Relaxed crystal structures

TeS2 (P-3m1), relaxed in r2SCAN+rVV10:
{"group": "P-3m1", "cell": {"a": 3.795, "c": 5.901}, "sites": [["Te", "1a", 0, 0, 0], ["S", "2d", "1/3", "2/3", 0.2624]]}

TeO2 (Pnma), relaxed in r2SCAN+rVV10:
{"group": "Pnma", "cell": {"a": 5.367, "b": 3.901, "c": 8.111}, "sites": [["Te", "4c", 0.2592, 0.25, 0.0697], ["O", "4c", 0.1173, 0.25, 0.5123], ["O", "4c", 0.0823, 0.25, 0.875]]}

TeO2 (P21/c), relaxed in r2SCAN+rVV10:
{"group": "P2_1/c", "cell": {"a": 4.195, "b": 8.491, "c": 5.272, "beta": 97.89}, "sites": [["Te", "4e", 0.1402, 0.0779, 0.263], ["O", "4e", 0.2651, 0.5292, 0.1123], ["O", "4e", 0.1732, 0.8838, 0.0909]]}
